Relaxed structures from a DFT study of these cases:
- a Ga vacancy near the interface of amorphous Al2O3 on amorphous InGaZnO4
- a Ga vacancy with added H near the interface of amorphous Al2O3 on amorphous InGaZnO4

They can include metastable forms and reference structures, such as a clean host or a free molecule. Learned potentials proposed many of the starting structures, and made any amorphous part.

A periodic cell (Al52Ga19HIn20O158Zn20), relaxed in r2SCAN:
270
Lattice="11 0 0 0 11 0 0 0 25.6374" pbc="T T T"
Ga 8.364 3.706 0.238
O 7.58 9.447 0.257
O 0.284 9.886 0.275
In 2.604 3.916 0.487
Zn 3.569 0.461 0.624
Zn 6.892 0.204 0.664
O 5.748 7.163 0.79
Ga 5.72 5.263 1.104
O 8.982 5.273 1.14
In 10.941 6.097 1.135
In 3.588 7.458 1.112
In 9.407 9.037 1.086
O 5.832 3.185 1.197
O 1.381 7.67 1.178
O 3.86 5.333 1.369
O 3.11 2.14 1.612
O 9.076 2.618 1.605
Zn 10.976 2.863 1.607
O 3.341 9.768 1.61
O 0.43 0.947 1.756
Zn 1.464 9.585 1.868
O 0.913 4.441 2.188
O 5.806 0.228 2.358
O 8.8 10.548 2.515
Ga 5.75 2.057 2.571
O 9.612 7.497 2.601
O 6.4 5.497 2.937
Zn 8.451 5.748 2.967
Ga 10.375 0.28 3.083
O 4.266 7.649 3.155
Ga 2.808 1.941 3.385
Zn 8.768 2.848 3.467
O 0.384 9.69 3.526
In 4.276 9.825 3.495
O 1.053 6.701 3.79
O 7.1 2.032 3.857
O 4.554 2.624 3.914
Ga 1.335 4.853 3.949
Zn 4.969 4.629 3.97
Ga 10.711 7.947 4.024
In 7.381 10.852 4.149
O 2.901 0.301 4.156
O 1.631 2.946 4.341
O 9.285 4.469 4.321
Zn 2.869 7.087 4.371
In 6.009 7.269 4.351
O 10.056 1.421 4.5
O 6.02 9.337 4.487
O 3.193 5.13 4.576
Zn 1.593 10.149 5.037
O 7.867 6.85 5.156
O 2.953 8.808 5.222
Ga 5.702 2.323 5.49
Zn 10.981 2.947 5.554
O 6.129 4.143 5.608
O 8.715 9.993 5.565
O 10.632 8.066 5.839
O 0.795 4.803 5.864
O 6.577 0.813 5.978
In 8.232 4.928 6.039
In 2.706 3.794 6.223
O 5.013 6.797 6.202
In 9.738 0.513 6.492
O 4.125 2.181 6.621
Zn 0.302 6.435 6.74
In 8.637 8.187 6.709
O 0.78 10.665 6.731
O 9.629 2.631 7.019
O 1.42 2.343 7.097
In 3.809 8.242 7.05
Zn 2.673 0.732 7.165
Zn 5.57 5.286 7.317
O 9.427 6.197 7.416
O 4.171 10.291 7.497
O 1.701 7.571 7.673
In 6.299 10.719 7.691
Ga 0.716 9.166 7.841
O 3.847 4.419 7.881
O 7.34 4.462 7.944
O 6.962 8.735 7.971
O 8.39 0.397 8.152
Ga 4.338 2.484 8.539
In 8.015 2.527 8.529
O 9.987 8.984 8.546
O 6.028 1.731 8.706
In 0.231 3.034 8.685
O 3.264 1.015 9.128
Zn 8.704 5.446 9.069
O 4.088 8.238 9.159
O 1.754 9.693 9.345
O 5.462 5.95 9.373
Ga 3.777 10.091 9.526
O 10.917 1.179 9.608
O 1.58 4.288 9.614
Ga 3.397 4.954 9.62
O 9.454 3.734 9.656
H 5.989 5.293 9.845
Zn 2.082 7.666 9.751
In 6.124 7.977 9.773
In 9.334 10.944 9.966
Zn 1.623 0.532 10.135
Ga 9.855 7.92 10.109
O 4.322 3.416 10.206
O 8.209 7.003 10.189
O 5.621 10.293 10.227
O 0.295 6.909 10.429
Zn 6.132 1.176 10.628
O 8.025 1.512 10.597
O 2.928 6.276 10.799
O 9.688 9.402 11.252
In 1.09 5.189 11.524
O 3.248 9.903 11.5
O 2.147 1.586 11.637
In 9.255 2.794 11.699
Ga 3.508 2.779 11.76
O 5.852 8.008 11.958
Zn 7.958 6.383 12.1
O 5.019 1.619 12.241
O 0.078 3.504 12.299
O 8.363 4.59 12.344
O 5.884 6.544 12.332
Zn 4.884 10.418 12.329
O 2.978 4.304 12.558
Zn 3.914 6.013 12.635
O 10.12 0.991 12.708
Ga 0.928 1.322 12.943
Ga 2.235 9.124 12.865
Ga 9.815 9.133 13.094
O 8.337 7.96 13.194
O 0.524 8.326 13.281
O 3.321 7.739 13.387
O 7.773 2.259 13.607
O 0.487 5.621 13.552
Ga 5.929 2.345 13.69
Ga 6.637 8.417 13.732
O 1.654 10.715 13.711
O 6.161 10.24 13.815
O 6.029 4.155 13.898
Al 7.928 4.14 13.989
Al 0.169 3.969 14.117
O 1.003 2.395 14.382
Al 0.582 7.026 14.552
O 9.607 10.071 14.633
In 9.373 1.209 14.765
O 9.505 3.659 14.815
O 7.632 5.656 14.951
O 4.055 5.749 15.085
O 5.754 7.58 15.131
Al 5.794 5.452 15.203
Al 3.624 7.524 15.177
O 5.344 1.57 15.279
O 3.232 9.354 15.405
Al 1.873 10.498 15.448
Al 6.249 0.028 15.464
O 1.961 6.833 15.581
O 10.196 7.324 15.589
O 3.105 3.416 15.831
O 0.733 4.283 15.958
Al 2.509 5.109 15.98
O 7.833 0.484 16.086
Al 1.485 2.515 16.122
Al 8.597 6.609 16.14
Al 9.866 9.049 16.104
O 2.29 0.935 16.318
O 8.171 8.401 16.288
O 0.554 9.713 16.347
Al 4.627 2.828 16.428
O 10.574 1.898 16.535
O 5.773 4.207 16.595
O 5.643 9.835 16.586
Al 9.837 3.599 16.693
Al 6.476 8.207 16.882
Al 4.002 9.428 17.001
O 9.053 5.191 17.145
O 8.069 2.927 17.218
O 4.082 7.684 17.185
O 6.92 6.446 17.33
Al 7.287 4.53 17.523
Al 7.917 1.249 17.701
O 2.556 5.31 17.77
O 4.339 2.004 17.929
O 1.607 2.613 18.042
O 2.884 10.215 17.987
Al 1.101 9.636 18.076
Al 2.703 1.063 18.199
Al 2.89 6.958 18.327
O 10.373 3.545 18.489
O 1.449 7.965 18.48
O 10.247 9.139 18.484
O 6.5 0.62 18.552
Al 10.905 1.811 18.621
Al 1.255 4.353 18.642
O 6.762 8.585 18.627
O 9.3 0.817 18.732
O 0.9 0.251 18.829
O 0.191 5.756 18.95
Al 7.291 6.908 19.112
Al 9.492 5.08 19.2
Al 10.788 7.473 19.224
O 7.515 4.824 19.28
O 9.032 6.899 19.284
Al 5.17 1.603 19.479
Al 6.384 10.102 19.604
Al 9.446 10.275 19.623
O 3.445 0.975 19.941
O 4.745 9.395 19.936
O 3.544 6.776 19.951
O 1.99 4.234 20.321
O 6.052 6.514 20.343
O 0.474 1.947 20.436
O 5.999 2.971 20.394
O 7.947 9.985 20.467
Al 0.942 0.22 20.722
Al 6.236 4.763 20.76
O 5.809 0.52 20.885
O 9.763 4.732 20.937
Al 4.936 7.854 20.875
O 2.066 9.785 20.852
Al 3.743 10.483 20.915
O 0.153 7.558 20.96
Al 2.995 5.522 21.052
O 10.397 10.415 21.071
Al 1.339 3.028 21.464
Al 6.619 1.884 21.73
O 4.428 4.671 21.687
Al 0.045 5.843 21.751
Al 1.7 8.175 21.786
O 6.199 8.615 21.973
O 1.802 6.263 22.117
O 3.575 8.171 22.091
Al 7.619 9.549 22.153
O 8.287 2.331 22.283
O 7.231 4.881 22.316
Al 8.936 4.205 22.446
O 1.017 0.463 22.531
O 2.724 2.472 22.506
O 0.424 3.958 22.617
O 3.937 10.94 22.715
Al 4.168 3.415 22.915
Al 10.63 10.205 22.859
O 9.825 6.011 23.041
O 9.112 9.048 22.988
O 5.652 2.453 23.113
O 7.153 0.054 23.161
Al 2.509 0.846 23.28
O 0.801 8.851 23.297
Al 4.17 7.906 23.701
Al 5.409 10.771 23.72
Al 8.461 1.317 23.771
Al 6.615 5.749 23.75
O 5.061 6.441 23.804
Al 9.287 7.461 23.789
O 9.978 0.445 24.173
O 9.335 3.716 24.235
Al 0.115 3.902 24.316
O 7.623 7.125 24.302
O 5.288 9.146 24.445
O 4.08 3.471 24.688
O 2.825 7.994 24.822
O 2.154 0.494 24.938
Al 5.739 2.654 25.019
Al 1.057 8.371 25.034
O 6.701 4.561 25.126
O 5.212 0.81 25.191
O 7.52 1.921 25.174
O 1.034 5.098 25.221
O 0.572 2.53 25.336
O 10.284 7.64 25.259
Al 6.542 8.177 25.256
Al 0.44 0.706 25.479

A periodic cell (Al52Ga19HIn20O158Zn20, charge -2), relaxed in r2SCAN:
270
Lattice="11 0 0 0 11 0 0 0 25.6374" pbc="T T T"
Ga 8.365 3.701 0.239
O 7.572 9.425 0.236
O 0.286 9.869 0.26
In 2.588 3.894 0.489
Zn 6.898 0.183 0.678
Zn 3.571 0.464 0.652
O 5.765 7.139 0.807
Ga 5.707 5.235 1.115
O 8.973 5.269 1.141
In 3.592 7.443 1.098
In 9.401 9.021 1.063
O 5.815 3.164 1.205
In 10.938 6.084 1.155
O 1.379 7.656 1.168
O 3.847 5.322 1.34
O 3.072 2.133 1.633
O 9.066 2.613 1.604
Zn 10.964 2.84 1.601
O 3.337 9.75 1.604
O 0.405 0.924 1.729
Zn 1.46 9.572 1.86
O 0.915 4.405 2.179
O 5.791 0.219 2.353
O 8.774 10.539 2.472
Ga 5.774 2.048 2.595
O 9.587 7.493 2.582
O 6.375 5.445 2.946
Zn 8.436 5.732 2.983
Ga 10.352 0.253 3.055
O 4.247 7.606 3.135
Ga 2.791 1.945 3.416
Zn 8.787 2.825 3.485
O 0.361 9.668 3.5
In 4.233 9.786 3.51
O 1.007 6.665 3.739
O 7.125 1.996 3.864
O 4.551 2.594 3.918
Zn 4.962 4.592 4.027
Ga 1.296 4.817 3.952
Ga 10.685 7.929 4.01
O 2.858 0.28 4.131
In 7.334 10.819 4.12
O 9.307 4.474 4.282
Zn 2.829 7.045 4.318
In 5.996 7.217 4.34
O 1.601 2.93 4.385
O 6.005 9.274 4.423
O 10.077 1.403 4.459
O 3.166 5.104 4.571
Zn 1.552 10.14 5.038
O 7.845 6.769 5.156
O 2.897 8.774 5.151
Ga 5.618 2.283 5.545
O 8.672 9.974 5.523
Zn 10.93 2.974 5.627
O 6.121 4.08 5.643
O 10.59 8.065 5.814
O 6.409 0.705 5.92
O 0.77 4.836 5.853
In 8.275 4.82 6.066
O 4.966 6.766 6.173
In 2.643 3.853 6.287
In 9.644 0.545 6.424
O 4.001 2.209 6.605
In 8.592 8.153 6.697
O 0.702 10.685 6.703
O 9.31 2.714 6.765
Zn 0.274 6.454 6.755
In 3.761 8.232 7.001
O 1.265 2.415 7.141
Zn 2.551 0.766 7.154
Zn 5.582 5.298 7.314
O 9.43 6.176 7.404
O 4.007 10.3 7.383
O 1.664 7.596 7.637
In 6.233 10.716 7.709
Ga 0.658 9.184 7.832
O 3.857 4.449 7.913
O 6.928 8.701 7.927
O 7.316 4.543 7.997
O 8.392 0.42 8.121
Ga 4.296 2.521 8.536
In 8.015 2.566 8.508
O 9.944 8.956 8.548
O 6.023 1.867 8.582
In 0.388 2.997 8.943
O 3.155 1.088 9.062
Zn 8.745 5.448 9.09
O 4.072 8.245 9.097
O 1.722 9.688 9.307
Ga 3.728 10.117 9.387
O 5.437 5.965 9.484
O 9.512 3.7 9.605
O 10.96 1.111 9.679
O 1.699 4.358 9.668
Ga 3.546 5.021 9.709
Zn 2.08 7.678 9.732
H 6.065 5.303 9.799
In 6.115 8.052 9.814
O 5.563 10.49 9.766
In 9.308 10.931 9.95
Ga 9.83 7.892 10.14
O 4.378 3.406 10.227
O 8.207 6.948 10.226
Zn 1.675 0.433 10.277
O 0.309 6.908 10.407
Zn 6.084 1.22 10.544
O 8.005 1.52 10.558
O 2.976 6.362 10.842
O 9.694 9.398 11.245
O 3.21 9.993 11.418
O 2.151 1.678 11.641
In 1.168 5.239 11.566
In 9.255 2.763 11.721
O 6.064 8.757 11.729
Ga 3.577 2.798 11.805
O 5.05 1.575 12.214
Zn 7.777 6.317 12.161
O 0.073 3.563 12.271
O 8.327 4.527 12.344
Zn 4.959 10.263 12.29
O 3.058 4.362 12.528
Zn 4.03 6.097 12.64
O 10.172 1.015 12.704
Ga 2.255 9.166 12.833
Ga 0.969 1.327 12.964
O 5.943 6.396 13.035
Ga 9.756 9.041 13.082
O 8.326 7.883 13.229
O 0.55 8.337 13.258
O 3.404 7.858 13.39
Ga 6.465 8.267 13.525
O 7.838 2.16 13.596
O 0.558 5.63 13.573
Ga 5.989 2.18 13.704
O 1.702 10.734 13.729
O 6.125 10.191 13.918
O 6.079 3.967 13.965
Al 7.93 4.066 14.011
Al 0.181 3.982 14.106
O 1.048 2.432 14.371
Al 0.632 7.053 14.547
O 9.65 10.062 14.587
In 9.392 1.174 14.771
O 9.532 3.636 14.804
Al 5.824 5.584 14.821
O 7.678 5.593 14.983
O 4.058 5.768 15.03
Al 3.694 7.56 15.201
O 5.748 7.652 15.235
O 5.368 1.525 15.326
O 3.256 9.371 15.471
Al 1.898 10.494 15.471
Al 6.258 10.965 15.507
O 2.002 6.87 15.584
O 10.223 7.327 15.554
O 3.125 3.425 15.836
O 0.743 4.292 15.963
Al 2.559 5.131 15.961
Al 9.882 9.048 16.041
O 7.86 0.46 16.115
Al 1.513 2.538 16.118
Al 8.615 6.617 16.129
O 2.284 0.944 16.329
O 8.233 8.415 16.34
Al 4.681 2.873 16.412
O 0.551 9.722 16.366
O 10.597 1.901 16.539
O 5.766 4.246 16.601
Al 9.862 3.616 16.681
O 5.658 9.86 16.719
Al 6.515 8.218 16.879
Al 4.016 9.424 17.066
O 8.1 2.959 17.192
O 9.111 5.219 17.16
O 4.071 7.684 17.238
O 6.998 6.481 17.359
Al 7.272 4.581 17.454
Al 7.938 1.285 17.692
O 2.545 5.315 17.765
O 4.35 2.018 17.916
O 2.878 10.229 18.02
O 1.623 2.619 18.05
Al 1.095 9.643 18.098
Al 2.722 1.082 18.187
Al 2.882 6.954 18.335
O 10.403 3.558 18.488
O 1.449 7.968 18.504
O 6.535 0.667 18.584
Al 10.922 1.818 18.61
Al 1.263 4.356 18.643
O 10.277 9.154 18.568
O 9.309 0.845 18.746
O 6.799 8.598 18.655
O 0.898 0.26 18.848
O 0.218 5.76 19.036
Al 7.322 6.923 19.111
Al 9.495 5.08 19.186
O 7.528 4.819 19.259
O 9.054 6.897 19.339
Al 10.792 7.489 19.258
Al 5.178 1.63 19.462
Al 6.399 10.119 19.584
Al 9.45 10.306 19.642
O 3.452 1.004 19.942
O 4.761 9.406 19.942
O 3.555 6.772 19.957
O 2.021 4.22 20.323
O 6.074 6.52 20.345
O 0.481 1.954 20.448
O 6.002 2.982 20.405
O 7.945 10.022 20.49
Al 0.947 0.23 20.731
Al 6.279 4.768 20.727
O 5.784 0.53 20.896
O 9.758 4.707 20.933
Al 4.945 7.854 20.863
O 2.088 9.806 20.875
Al 3.772 10.52 20.909
O 0.153 7.586 20.993
Al 3.007 5.519 21.055
O 10.395 10.441 21.096
Al 1.357 3.029 21.464
Al 6.609 1.89 21.729
O 4.434 4.68 21.712
Al 0.043 5.845 21.715
Al 1.712 8.18 21.79
O 6.199 8.604 21.995
O 1.8 6.256 22.106
O 3.583 8.15 22.092
Al 7.617 9.543 22.158
O 8.28 2.316 22.291
O 7.239 4.872 22.313
Al 8.944 4.195 22.442
O 2.735 2.464 22.513
O 1.019 0.465 22.553
O 0.433 3.948 22.617
O 3.943 10.933 22.73
Al 4.173 3.414 22.921
Al 10.636 10.202 22.867
O 9.834 6.002 23.024
O 9.113 9.039 22.992
O 5.655 2.45 23.125
O 7.148 0.035 23.179
Al 2.517 0.841 23.291
O 0.811 8.853 23.303
Al 6.62 5.726 23.75
Al 4.176 7.895 23.697
Al 5.409 10.754 23.736
Al 8.449 1.298 23.774
O 5.077 6.441 23.838
Al 9.292 7.446 23.778
O 9.971 0.435 24.18
O 9.335 3.719 24.235
Al 0.115 3.902 24.311
O 7.632 7.1 24.3
O 5.28 9.13 24.462
O 4.075 3.454 24.695
O 2.825 7.973 24.814
O 2.164 0.491 24.951
Al 5.737 2.638 25.028
Al 1.057 8.351 25.031
O 6.696 4.538 25.129
O 5.21 0.797 25.201
O 7.519 1.907 25.179
O 1.025 5.095 25.227
Al 6.537 8.143 25.249
O 0.572 2.524 25.325
O 10.286 7.62 25.25
Al 0.441 0.695 25.471

A periodic cell (Al52Ga19HIn20O158Zn20, charge +4), relaxed in HSE06:
270
Lattice="11 0 0 0 11 0 0 0 25.6374" pbc="T T T"
Ga 8.311 3.726 0.245
O 7.544 9.498 0.219
O 0.253 9.906 0.249
In 2.613 3.929 0.54
O 5.631 7.226 0.586
Zn 6.877 0.249 0.676
Zn 3.536 0.48 0.689
Ga 5.691 5.344 1.004
In 9.382 9.097 0.977
O 5.804 3.254 1.149
O 9.025 5.253 1.079
In 10.964 6.11 1.092
In 3.57 7.546 1.108
O 1.386 7.7 1.133
O 3.848 5.39 1.397
O 9.096 2.623 1.539
Zn 10.986 2.864 1.612
O 3.149 2.148 1.749
O 0.435 0.937 1.767
O 3.273 9.858 1.765
Zn 1.402 9.623 1.864
O 0.958 4.421 2.2
O 5.737 0.277 2.356
O 9.572 7.501 2.406
Ga 5.572 2.105 2.494
O 8.783 10.556 2.472
O 6.385 5.675 2.778
Zn 8.369 5.849 2.827
Ga 10.353 0.277 3.078
O 4.294 7.769 3.14
Zn 8.685 2.922 3.351
Ga 2.795 1.976 3.532
O 0.334 9.664 3.519
O 7.027 2.128 3.684
O 1.002 6.708 3.693
In 4.182 9.914 3.654
Zn 4.908 4.779 3.757
Ga 10.59 7.889 3.848
O 4.528 2.748 3.935
Ga 1.384 4.886 3.947
In 7.347 10.974 4.046
Zn 2.819 7.16 4.193
O 9.329 4.461 4.317
In 6.024 7.417 4.338
O 10 1.468 4.43
O 2.92 0.413 4.505
O 1.63 2.993 4.505
O 3.188 5.236 4.56
O 5.983 9.495 4.565
O 7.987 7.022 4.884
O 6.321 4.393 5.246
Ga 5.876 2.596 5.332
Zn 10.702 3.243 5.284
Zn 1.196 9.451 5.306
O 2.956 8.708 5.371
O 8.677 10.127 5.527
O 10.619 8.113 5.656
O 6.708 1.086 5.875
O 0.795 4.884 5.893
In 8.182 5.163 5.909
O 5.281 6.822 6.202
In 2.693 3.963 6.313
In 9.821 0.573 6.422
Zn 2.624 0.634 6.466
In 8.627 8.299 6.539
O 4.613 3.052 6.747
Zn 0.214 6.511 6.746
O 0.798 10.632 6.818
O 9.984 2.608 6.995
Zn 5.468 5.011 7.053
In 3.563 7.547 7.078
O 9.303 6.36 7.341
In 6.435 10.838 7.41
O 4.239 10.949 7.465
O 2.233 2.282 7.552
O 3.51 5.433 7.703
O 1.522 7.633 7.671
O 7.295 4.465 7.77
O 7.073 8.93 7.852
O 8.483 0.533 8.08
Ga 0.874 9.27 8.149
Ga 4.194 2.151 8.376
In 7.938 2.567 8.512
In 0.25 2.934 8.63
O 6.04 1.634 8.712
O 10.11 9.093 8.702
O 4.214 8.373 8.9
Zn 8.593 5.458 8.987
Ga 3.973 10.237 9.174
Ga 3.05 5.024 9.441
O 0.043 1.103 9.545
O 1.263 4.434 9.483
O 2.053 9.733 9.497
O 9.335 3.712 9.598
In 6.239 8.088 9.598
O 3.627 0.977 9.802
O 4.008 3.463 9.78
In 9.394 10.983 9.901
O 8.05 7.108 10.028
O 5.276 6.218 10.07
Ga 9.697 8.007 10.132
Zn 1.69 0.498 10.223
O 5.622 10.069 10.319
Zn 2.943 8.032 10.486
Zn 6.216 0.956 10.556
O 8.075 1.43 10.634
O 2.58 6.229 10.769
O 10.34 6.638 11.082
Ga 3.64 2.351 11.29
O 9.641 9.478 11.307
In 0.834 5.284 11.431
O 5.541 5.869 11.396
In 9.149 2.809 11.744
O 2.084 1.516 11.762
H 3.873 4.658 11.828
O 3.281 9.289 11.944
Zn 8.527 6.313 11.959
O 5.125 1.457 12.144
O 4.995 6.849 12.232
O 5.905 7.942 12.222
O 10.92 3.652 12.29
O 3.371 3.984 12.31
Zn 5.042 10.009 12.297
O 8.145 4.545 12.387
O 10.131 1.109 12.858
Ga 0.924 1.386 13.12
Ga 9.841 9.071 13.1
O 8.439 7.823 13.245
Ga 2.154 9.341 13.323
O 0.591 8.321 13.384
O 0.777 5.596 13.61
Ga 5.961 2.107 13.654
O 7.79 2.231 13.733
Ga 6.801 8.304 13.914
O 6.229 10.101 13.945
O 5.877 3.909 13.998
Al 7.764 4.131 14.05
O 1.551 10.89 14.038
Al 0.083 4.051 14.081
Zn 3.977 4.315 14.067
O 1.157 2.68 14.335
Al 0.653 6.998 14.596
O 9.56 9.967 14.652
In 9.281 1.074 14.811
O 9.456 3.885 14.842
O 3.135 9.129 14.939
O 7.492 5.673 14.999
O 5.3 1.456 15.297
O 4.146 5.824 15.341
O 5.747 7.64 15.322
O 2.027 6.84 15.645
O 10.246 7.232 15.6
Al 3.713 7.576 15.605
Al 6.156 10.909 15.572
Al 2.065 10.452 15.745
O 3.187 3.53 15.76
Al 5.876 5.74 15.829
Al 1.377 2.545 16.106
O 0.707 4.324 16.11
Al 8.678 6.504 16.074
Al 9.909 8.976 16.105
O 7.766 0.342 16.166
Al 2.381 5.133 16.16
O 2.326 1.079 16.312
O 8.225 8.269 16.33
O 10.556 1.923 16.382
Al 4.659 2.758 16.439
O 0.564 9.643 16.37
Al 9.8 3.585 16.68
O 5.787 4.131 16.733
O 5.532 9.761 16.757
Al 6.581 8.259 16.981
O 8.079 2.803 17.232
O 8.924 5.145 17.191
O 6.682 6.42 17.377
O 3.954 7.712 17.398
Al 7.298 4.324 17.645
O 2.783 10.166 17.586
Al 7.883 1.138 17.76
O 4.327 1.984 17.943
O 2.524 5.279 17.895
Al 4.261 9.372 17.927
O 1.556 2.632 18.043
Al 1.014 9.597 18.096
Al 2.659 1.107 18.16
O 10.323 3.519 18.494
Al 2.753 6.91 18.474
O 10.201 9.11 18.505
O 1.397 7.979 18.609
O 6.483 0.53 18.651
O 9.353 0.799 18.688
Al 10.901 1.81 18.68
Al 1.148 4.339 18.677
O 6.752 8.531 18.732
O 0.935 0.24 18.799
O 0.109 5.772 18.868
Al 9.459 5.069 19.237
Al 7.213 6.798 19.174
O 7.48 4.761 19.34
O 8.95 6.859 19.326
Al 10.699 7.454 19.292
Al 5.142 1.523 19.496
Al 9.487 10.306 19.636
O 4.569 9.366 19.677
Al 6.397 9.988 19.849
O 3.381 0.878 19.861
O 3.488 6.752 20.04
O 0.477 1.929 20.436
O 1.876 4.277 20.368
O 5.968 6.406 20.374
O 6 2.825 20.457
O 8.019 10.208 20.519
Al 0.99 0.211 20.722
Al 6.16 4.637 20.815
Al 4.879 7.772 20.83
O 2.073 9.778 20.834
O 5.596 0.378 20.906
O 9.796 4.718 20.947
O 0.126 7.48 21.009
Al 3.761 10.476 20.979
Al 2.958 5.481 21.134
O 10.467 10.373 21.053
Al 1.3 3.015 21.491
O 6.237 8.815 21.469
O 4.386 4.57 21.668
Al 6.616 1.696 21.822
Al 0.071 5.793 21.838
Al 1.673 8.195 21.786
O 3.618 8.322 22.031
O 8.273 2.365 22.243
O 1.833 6.311 22.201
Al 7.623 9.654 22.154
O 7.203 4.865 22.309
Al 8.892 4.21 22.401
O 0.996 0.491 22.526
O 2.683 2.464 22.513
O 0.447 3.993 22.646
O 3.869 10.975 22.759
Al 4.137 3.36 22.931
Al 10.619 10.253 22.86
O 7.034 0.145 23.029
O 9.085 9.092 22.985
O 5.595 2.38 23.138
O 9.778 5.943 23.087
Al 2.459 0.861 23.321
O 0.786 8.886 23.277
O 5.056 6.519 23.532
Al 6.589 5.798 23.69
Al 9.287 7.471 23.746
Al 4.147 7.971 23.657
Al 5.364 10.896 23.722
Al 8.679 1.693 23.85
O 9.998 0.528 24.183
O 9.34 3.526 24.198
O 7.591 7.196 24.198
O 5.365 9.19 24.23
Al 0.129 3.892 24.338
O 4.053 3.49 24.698
O 2.847 8.099 24.809
O 2.146 0.501 24.977
Al 5.704 2.654 25.02
Al 1.051 8.412 25.01
O 6.696 4.654 25.09
O 5.18 0.827 25.244
O 7.484 1.982 25.161
O 1.038 5.091 25.233
O 10.287 7.66 25.205
Al 6.538 8.255 25.164
O 0.616 2.544 25.357
Al 0.439 0.725 25.503
